Relaxed structures from a DFT study of these cases:
- bulk polar (Pca21) Hf0.5Zr0.5O2; ordered alloy, stress-free
- bulk fcc Pt; stress-free
- a shorted capacitor of polar (Pca21) Hf0.5Zr0.5O2 (111) between Pt(111) electrodes; 6 cation planes thick, ordered alloy, fcc Pt strained to fit the film, abrupt single-domain model

They can include metastable forms, forms that only their symmetry keeps from distorting, and reference structures, such as a clean host or a free molecule. Many lattices were held, and may come from another functional. Learned potentials proposed many of the starting structures, and made any amorphous part.

A periodic stack of film and electrode (12 Hf, 47 O, 35 Pt and 12 Zr atoms), relaxed in r2SCAN+rVV10 with its third lattice vector free:
106
Lattice="-3.4862 6.227 0 -7.2698 0 0 -2.9016 -3.3807 29.9235" pbc="T T T"
O -4.521 1.728 0.79
O -7.449 2.034 0.786
O -9.374 4.824 0.787
O -5.661 4.329 0.873
O -2.333 2.641 2.036
O -4.096 5.844 2.047
O -7.426 5.864 2.101
Zr -7.818 1.636 2.819
Hf -3.989 1.613 2.839
Zr -9.464 4.929 2.812
O -5.95 0.826 2.904
Hf -5.797 4.897 2.914
O -7.429 3.59 3.317
O -4.013 3.83 3.548
O -2.263 0.657 3.68
O -4.538 1.684 4.799
O -8.888 5.143 4.839
O -7.449 1.575 5.028
O -5.958 4.756 5.079
Hf -7.666 3.579 5.638
O -9.587 2.678 5.654
Zr -4.177 3.558 5.752
Zr -2.093 0.581 5.877
Hf -5.826 0.6 5.989
O -7.629 -0.628 6.326
O -5.864 2.718 6.681
O -3.876 0.207 6.796
O -8.219 3.953 7.548
O -8.759 1.071 7.835
O -3.689 3.59 7.924
O -6.022 0.569 8.089
Hf -7.693 -0.623 8.61
O -5.833 4.752 8.572
Zr -4.168 -0.574 8.744
Zr -5.554 2.646 8.814
Hf -9.311 2.713 8.914
O -3.823 1.46 9.323
O -7.364 2.472 9.725
O -9.392 4.788 9.652
O -8.261 -0.119 10.487
O -4.921 3.237 10.736
O -3.69 -0.556 10.894
O -9.485 2.676 11.046
O -5.84 0.641 11.489
Hf -3.897 1.495 11.537
Zr -7.664 1.548 11.665
Zr -9.023 4.736 11.77
Hf -5.503 4.812 11.897
O -7.256 3.566 12.312
O -9.416 0.683 12.624
O -10.825 4.653 12.683
O -4.582 2.149 13.303
O -4.807 -0.834 13.669
O -7.237 1.555 13.81
O -2.188 -1.399 14.057
O -9.275 2.886 14.347
Hf -7.383 3.626 14.501
Zr -8.973 0.626 14.719
Hf -5.534 0.719 14.703
Zr -11.146 3.624 14.673
O -7.16 -0.534 15.174
O -3.614 1.037 15.381
O -5.703 2.724 15.456
Pt -4.396 -1.821 17.175
Pt -8.445 1.761 17.328
Pt -9.069 -0.918 17.411
Pt -6.456 -0.097 17.392
Pt -10.484 3.53 17.431
Pt -3.766 0.861 17.466
Pt -5.868 2.676 17.518
Pt -5.343 -0.84 19.798
Pt -10.013 0.057 19.832
Pt -7.38 0.931 19.829
Pt -4.76 1.835 19.838
Pt -9.394 2.726 19.847
Pt -6.802 3.605 19.833
Pt -7.961 -1.725 19.857
Pt -4.284 -1.68 22.223
Pt -8.953 -0.786 22.196
Pt -6.318 0.086 22.241
Pt -10.981 0.999 22.199
Pt -8.331 1.87 22.219
Pt -5.719 2.755 22.241
Pt -10.374 3.655 22.21
Pt -9.916 0.137 24.532
Pt -3.213 -2.54 24.613
Pt -7.858 -1.659 24.56
Pt -5.269 -0.744 24.649
Pt -7.303 1.03 24.611
Pt -11.921 1.911 24.644
Pt -9.319 2.818 24.598
Pt -8.805 -0.651 26.898
Pt -6.227 0.203 27.016
Pt -10.859 1.079 26.983
Pt -12.878 2.945 27.01
Pt -6.771 -2.458 27.106
Pt -4.199 -1.574 27.091
Pt -8.247 2.019 27.08
O -9.053 -2.937 29.112
O -6.655 0.33 29.146
O -10.613 0.614 29.094
Zr -8.771 -0.667 29.541
O -5.148 -2.736 29.876
Hf -4.902 -0.617 29.884
Hf -6.943 2.261 29.893
Zr -10.593 2.61 29.857
